Relaxed structures from a DFT study of Ni at the Σ3 (111)[1-10] symmetric tilt grain boundary in bcc W

They can include metastable forms and reference structures, such as a clean host or a free molecule. Learned potentials proposed many of the starting structures, and made any amorphous part.

A bicrystal and its third vector (NiW120), relaxed in r2SCAN:
121
Lattice="8.9633 0 -0.0001 4.4816 7.7624 0 -0.0002 0 28.3323" pbc="T T T"
W 4.482 0.002 0
W 8.963 0.002 0
W 6.723 3.883 0
W 11.203 3.883 0
W 4.483 2.589 1.245
W 8.964 2.589 1.245
W 6.723 6.47 1.245
W 11.204 6.47 1.245
W 2.241 1.295 2.006
W 6.723 1.295 2.006
W 4.483 5.176 2.006
W 8.964 5.176 2.007
W 0.001 0.001 2.905
W 4.482 0.001 2.906
W 2.242 3.882 2.906
W 6.723 3.882 2.906
W 4.483 2.587 3.862
W 8.964 2.588 3.867
W 6.724 6.468 3.867
W 11.205 6.468 3.867
W 2.24 1.292 4.752
W 6.725 1.292 4.752
W 4.483 5.176 4.752
W 8.964 5.174 4.754
W 2.242 3.879 5.664
W 6.723 3.879 5.664
W 4.483 7.76 5.665
W 8.965 7.761 5.664
W 4.483 2.584 6.589
W 8.965 2.586 6.598
W 6.726 6.464 6.598
W 11.204 6.464 6.598
W 2.236 1.286 7.503
W 6.73 1.286 7.503
W 4.483 5.177 7.503
W 8.965 5.17 7.507
W 6.73 3.879 8.426
W 11.2 3.879 8.426
W 8.965 7.75 8.426
W 4.483 7.757 8.431
W 4.483 2.581 9.289
W 8.965 2.578 9.354
W 6.722 6.463 9.354
W 11.208 6.463 9.354
W 2.229 1.278 10.236
W 6.738 1.278 10.236
W 4.483 5.183 10.236
W 8.965 5.168 10.25
W 6.733 3.878 11.178
W 11.196 3.878 11.178
W 8.965 7.743 11.178
W 4.483 7.754 11.224
W 4.483 2.578 11.89
W 8.964 2.578 12.122
W 6.723 6.46 12.122
W 11.206 6.46 12.122
W 2.256 1.293 12.898
W 6.709 1.293 12.899
W 4.483 5.15 12.899
W 8.964 5.166 12.907
Ni 4.482 2.578 14.166
W 6.753 3.89 14.166
W 11.174 3.89 14.166
W 8.964 7.716 14.166
W 4.482 7.753 14.166
W 2.254 1.293 15.434
W 6.708 1.293 15.434
W 4.481 5.15 15.434
W 8.963 5.166 15.425
W 8.962 2.578 16.21
W 6.721 6.46 16.21
W 11.204 6.46 16.21
W 4.481 2.579 16.443
W 4.481 7.754 17.109
W 6.73 3.878 17.154
W 11.194 3.878 17.154
W 8.962 7.743 17.154
W 2.226 1.278 18.097
W 6.735 1.278 18.097
W 4.48 5.183 18.097
W 8.962 5.168 18.082
W 4.48 2.581 19.044
W 8.962 2.579 18.978
W 6.719 6.463 18.978
W 11.205 6.464 18.978
W 6.727 3.879 19.906
W 11.197 3.879 19.906
W 8.962 7.75 19.906
W 4.48 7.757 19.901
W 2.233 1.286 20.83
W 6.727 1.286 20.83
W 4.48 5.177 20.83
W 8.962 5.17 20.825
W 4.48 2.584 21.744
W 8.962 2.586 21.734
W 6.723 6.464 21.734
W 11.201 6.464 21.734
W 2.24 3.879 22.669
W 6.721 3.879 22.669
W 4.48 7.76 22.667
W 8.962 7.761 22.669
W 2.238 1.292 23.581
W 6.723 1.292 23.581
W 4.48 5.176 23.581
W 8.962 5.174 23.578
W 4.48 2.587 24.47
W 8.962 2.588 24.466
W 6.721 6.468 24.466
W 11.202 6.468 24.466
W 4.48 0.001 25.426
W 8.962 0.001 25.427
W 6.721 3.882 25.426
W 11.203 3.882 25.426
W 2.24 1.295 26.326
W 6.721 1.295 26.326
W 4.481 5.176 26.326
W 8.962 5.176 26.326
W 4.481 2.589 27.087
W 8.962 2.589 27.087
W 6.721 6.47 27.087
W 11.203 6.47 27.087

A bicrystal and its third vector (NiW60), relaxed in r2SCAN:
61
Lattice="4.4816 0 -0.0002 0 7.7624 0.0002 -0.0015 0.0007 28.4595" pbc="T T T"
W 0.001 0 0
W 2.242 3.881 0.001
W 4.481 2.588 1.246
W 2.24 6.469 1.247
W 2.24 1.294 2.005
W 4.481 5.175 2.007
W 4.481 0 2.908
W 2.24 3.881 2.909
W 4.481 2.588 3.863
W 2.24 6.468 3.867
W 2.24 1.292 4.753
W 4.481 5.177 4.754
W 4.481 0 5.665
W 2.24 3.88 5.664
W 4.481 2.589 6.593
W 2.24 6.468 6.601
W 2.24 1.288 7.505
W 4.481 5.181 7.509
W 2.24 3.888 8.424
W 4.481 7.757 8.428
W 4.481 2.587 9.307
W 2.24 6.47 9.363
W 2.24 1.279 10.241
W -0.001 5.19 10.257
W 2.24 3.889 11.17
W -0.001 7.753 11.208
W -0.001 2.584 11.935
W 2.24 6.47 12.156
W 2.24 1.307 12.942
W -0.001 5.165 12.948
Ni -0.001 2.609 14.231
W 2.24 3.916 14.23
W -0.001 7.724 14.231
W 2.24 1.307 15.518
W -0.001 5.166 15.513
W 2.24 6.47 16.305
W -0.001 2.584 16.525
W 2.24 3.889 17.291
W -0.001 7.754 17.254
W 2.24 1.279 18.22
W -0.001 5.19 18.204
W 2.24 6.47 19.098
W -0.001 2.588 19.154
W 2.24 3.888 20.037
W -0.001 7.757 20.033
W 2.24 1.288 20.955
W -0.001 5.181 20.952
W -0.001 2.589 21.867
W 2.24 6.468 21.86
W -0.001 0.001 22.795
W 2.24 3.881 22.796
W 2.24 1.293 23.707
W -0.001 5.177 23.706
W -0.001 2.588 24.598
W 2.24 6.469 24.594
W -0.001 0 25.552
W 2.24 3.881 25.552
W 2.24 1.294 26.455
W -0.001 5.175 26.454
W -0.001 2.588 27.215
W 2.24 6.469 27.214

A bicrystal and its third vector (NiW30), relaxed in r2SCAN:
31
Lattice="4.4816 0 -0.0004 2.2408 3.8812 0 -0.0024 0.0013 28.6636" pbc="T T T"
W 4.481 0 0.001
W 4.479 2.588 1.247
W 2.238 1.294 2.005
W 4.478 0 2.91
W 4.478 2.587 3.863
W 2.237 1.293 4.756
W 6.719 3.881 5.665
W 4.478 2.587 6.6
W 2.237 1.293 7.511
W 6.719 3.88 8.423
W 4.478 2.586 9.332
W 2.237 1.292 10.255
W 6.719 3.88 11.189
W 4.478 2.586 12.01
W 2.238 1.292 13.011
Ni 4.479 2.586 14.333
W 2.238 3.879 14.333
W 2.238 1.293 15.654
W 4.478 2.587 16.656
W 6.719 3.881 17.476
W 2.238 1.295 18.411
W 4.479 2.589 19.333
W 4.479 0.002 20.242
W 2.238 1.296 21.155
W 4.479 2.59 22.065
W 4.479 0.003 23
W 2.238 1.297 23.91
W 4.479 2.591 24.802
W 4.479 0.003 25.754
W 2.238 1.297 26.661
W 4.479 2.59 27.419
